Relaxed structures: Pm-3m LaB6(111) on Fm-3m LaS(100)

3 cells of LaB6(111) on 5 of LaS(100), with [10-1] along [001]; the film is strained by +0.0% and −3.8% in the plane and +1.4% along its normal. The learned potential PET-MAD placed the film on the substrate, for up to three pairs of terminations. DFT then relaxed up to 6 Å on each side of the interface, with the rest of the substrate held and the rest of the film rigid, and the same atoms of each slab alone.

The interface (90 B, 35 La and 20 S atoms), relaxed in r2SCAN+rVV10:
145
Lattice="4.1477 4.1477 0 -12.443 8.2953 0 0 0 35.84" pbc="T T F"
S -0.001 0.006 6.871
S -4.149 4.153 6.871
S -0.001 4.153 6.871
S -8.297 8.301 6.871
S -4.149 8.301 6.871
La -2.076 2.08 7.118
La 2.072 2.08 7.118
La -6.224 6.227 7.118
La -2.076 6.227 7.118
La -6.224 10.375 7.118
La 0 0.004 9.916
S -2.076 2.078 9.925
S 2.072 2.078 9.925
La -4.148 4.152 9.916
La 0 4.152 9.916
S -6.224 6.226 9.925
S -2.076 6.226 9.925
La -8.295 8.3 9.916
La -4.148 8.3 9.916
S -6.223 10.374 9.925
La -2.132 2.041 12.829
La 1.963 1.986 12.822
La -6.157 6.312 12.807
La -2.001 6.277 12.754
La -6.246 10.37 12.79
S 4.038 4.061 12.893
S -4.09 4.232 12.911
S -8.322 8.299 12.918
S -4.075 8.376 12.883
S -0.05 4.095 13.007
S -1.861 6.439 15.559
S -2.324 2.017 15.748
S -5.965 6.45 15.744
S -6.321 10.328 15.677
La -3.911 8.52 15.781
S -10.646 10.004 15.797
La 3.753 3.921 15.88
La -3.962 4.419 15.926
La -8.27 8.156 15.917
La -0.194 3.927 16.416
B -2.08 4.757 18.381
B -7.649 6.146 18.398
B -2.504 6.354 18.438
B -1.041 0.866 18.528
B 1.908 3.903 18.455
B -3.645 5.222 18.534
B -9.213 6.55 18.453
B -8.968 11.736 18.546
B -8.068 7.713 18.567
La 0.619 6.405 19.045
La -5.12 7.638 19.031
La -10.554 9.174 18.971
B -0.64 2.211 19.338
B 0.588 3.457 19.341
B -4.995 4.777 19.326
B -6.673 5.199 19.302
B -2.066 7.679 19.291
B -6.379 10.285 19.331
B -1.107 3.881 19.351
B -7.623 9.06 19.377
B -8.031 10.743 19.377
B 0.322 2.462 20.792
B -1.357 2.885 20.806
B -5.249 3.794 20.765
B -0.129 4.139 20.803
B -5.713 5.469 20.791
B -2.794 8.368 20.759
B -6.617 9.332 20.804
B -8.292 9.785 20.831
B -7.031 11.012 20.808
La 2.836 4.056 21.298
La -2.699 5.423 21.291
La -8.258 6.79 21.316
B 1.211 1.533 21.811
B -2.632 2.476 21.804
B -4.33 2.917 21.81
B 0.268 5.382 21.808
B -5.29 6.727 21.804
B -4.034 7.974 21.79
B -10.794 8.137 21.801
B -5.719 8.422 21.819
B -9.549 9.383 21.822
B -3.35 3.177 23.244
B 1.243 5.64 23.236
B -0.439 6.08 23.246
B -4.293 7.003 23.229
B -5.973 7.448 23.247
B -9.825 8.396 23.239
B -4.726 8.69 23.24
B -11.505 8.839 23.243
B -10.264 10.081 23.251
La -0.379 3.103 23.755
La -5.91 4.486 23.755
La -7.292 10.016 23.755
B 2.567 3.063 24.237
B 3.824 4.298 24.245
B -2.963 4.445 24.237
B 2.147 4.707 24.243
B -1.707 5.681 24.245
B -8.493 5.828 24.237
B -3.383 6.089 24.243
B -7.237 7.064 24.245
B -8.914 7.472 24.243
B -1.028 0.846 25.691
B 1.879 3.752 25.696
B -1.976 4.702 25.684
B -3.651 5.135 25.696
B -7.507 6.084 25.684
B -2.41 6.376 25.691
B -9.181 6.518 25.696
B -7.941 7.758 25.691
B -8.889 11.615 25.684
La 0.549 6.321 26.155
La -4.981 7.704 26.155
La -10.512 9.086 26.155
B -0.631 2.127 26.682
B 0.597 3.355 26.686
B -1.061 3.785 26.697
B -4.933 4.737 26.686
B -6.591 5.168 26.697
B -2.013 7.657 26.682
B -7.544 9.04 26.682
B -6.316 10.268 26.686
B -7.974 10.698 26.697
B 0.334 2.391 28.157
B -1.309 2.817 28.172
B -5.197 3.774 28.157
B -0.095 4.03 28.176
B -5.626 5.412 28.176
B -2.691 8.347 28.172
B -6.579 9.304 28.157
B -8.221 9.729 28.172
B -7.008 10.943 28.176
La 2.865 3.998 28.522
La -2.666 5.38 28.522
La -8.196 6.763 28.522
B 1.317 1.404 28.943
B -2.667 2.38 28.949
B 0.341 5.391 28.948
B -5.189 6.774 28.948
B -0.066 6.935 28.943
B -4.05 7.91 28.949
B -10.72 8.156 28.948
B -5.596 8.317 28.943
B -9.58 9.293 28.949

The strained slab of Pm-3m LaB6(111) alone (90 B and 15 La atoms), relaxed in r2SCAN+rVV10:
105
Lattice="4.1477 4.1477 0 -12.443 8.2953 0 0 0 24" pbc="T T F"
B -1.138 0.85 6.757
B 3.421 3.449 6.754
B 1.871 3.859 6.764
B -2.109 4.832 6.754
B -3.66 5.241 6.764
B -7.639 6.215 6.754
B -2.521 6.38 6.757
B -9.19 6.624 6.764
B -8.051 7.763 6.757
La 0.485 6.376 7.229
La -5.046 7.759 7.229
La -10.576 9.141 7.229
B -0.706 2.196 7.579
B 0.526 3.424 7.585
B -1.142 3.86 7.601
B -5.005 4.806 7.585
B -6.672 5.242 7.601
B -2.089 7.726 7.579
B -7.619 9.109 7.579
B -6.387 10.337 7.585
B -8.055 10.773 7.601
B 0.272 2.442 9.035
B -1.409 2.877 9.048
B -5.258 3.824 9.035
B -0.163 4.125 9.048
B -5.694 5.507 9.048
B -2.792 8.407 9.048
B -6.641 9.355 9.035
B -8.322 9.79 9.048
B -7.076 11.037 9.048
La 2.803 4.058 9.612
La -2.727 5.44 9.612
La -8.258 6.823 9.612
B 1.173 1.539 10.071
B -2.665 2.478 10.061
B -4.357 2.921 10.071
B 0.234 5.381 10.06
B -5.296 6.763 10.06
B -4.047 8.009 10.061
B -10.826 8.146 10.06
B -5.739 8.452 10.071
B -9.578 9.391 10.061
B -3.373 3.182 11.501
B 1.214 5.644 11.492
B -0.469 6.086 11.502
B -4.316 7.027 11.492
B -5.999 7.469 11.502
B -9.846 8.409 11.492
B -4.756 8.712 11.501
B -11.53 8.851 11.502
B -10.286 10.095 11.501
La -0.404 3.115 12.013
La -5.934 4.497 12.013
La -7.317 10.028 12.013
B 2.542 3.074 12.495
B 3.799 4.31 12.503
B -2.988 4.457 12.495
B 2.122 4.719 12.501
B -1.732 5.693 12.503
B -8.518 5.84 12.495
B -3.409 6.101 12.501
B -7.262 7.075 12.503
B -8.939 7.484 12.501
B -1.053 0.858 13.949
B -2.001 4.714 13.942
B -7.532 6.096 13.942
B -2.435 6.388 13.949
B -7.966 7.77 13.949
B -8.914 11.626 13.942
B 1.854 3.764 13.954
B -3.676 5.147 13.954
B -9.206 6.529 13.954
La 0.524 6.333 14.413
La -5.006 7.715 14.413
La -10.537 9.098 14.413
B -0.656 2.139 14.94
B 0.572 3.366 14.944
B -4.958 4.749 14.944
B -2.038 7.669 14.94
B -7.569 9.052 14.94
B -6.341 10.279 14.944
B -1.086 3.797 14.955
B -6.616 5.18 14.955
B -7.999 10.71 14.955
B 0.309 2.403 16.415
B -1.334 2.829 16.43
B -5.222 3.786 16.415
B -0.12 4.042 16.434
B -5.651 5.424 16.434
B -2.716 8.359 16.43
B -6.604 9.316 16.415
B -8.246 9.741 16.43
B -7.033 10.954 16.434
La 2.84 4.009 16.78
La -2.691 5.392 16.78
La -8.221 6.774 16.78
B 1.292 1.416 17.201
B -2.692 2.392 17.207
B 0.316 5.403 17.206
B -5.214 6.786 17.206
B -0.091 6.946 17.201
B -4.075 7.922 17.207
B -10.745 8.168 17.206
B -5.621 8.329 17.201
B -9.605 9.305 17.207
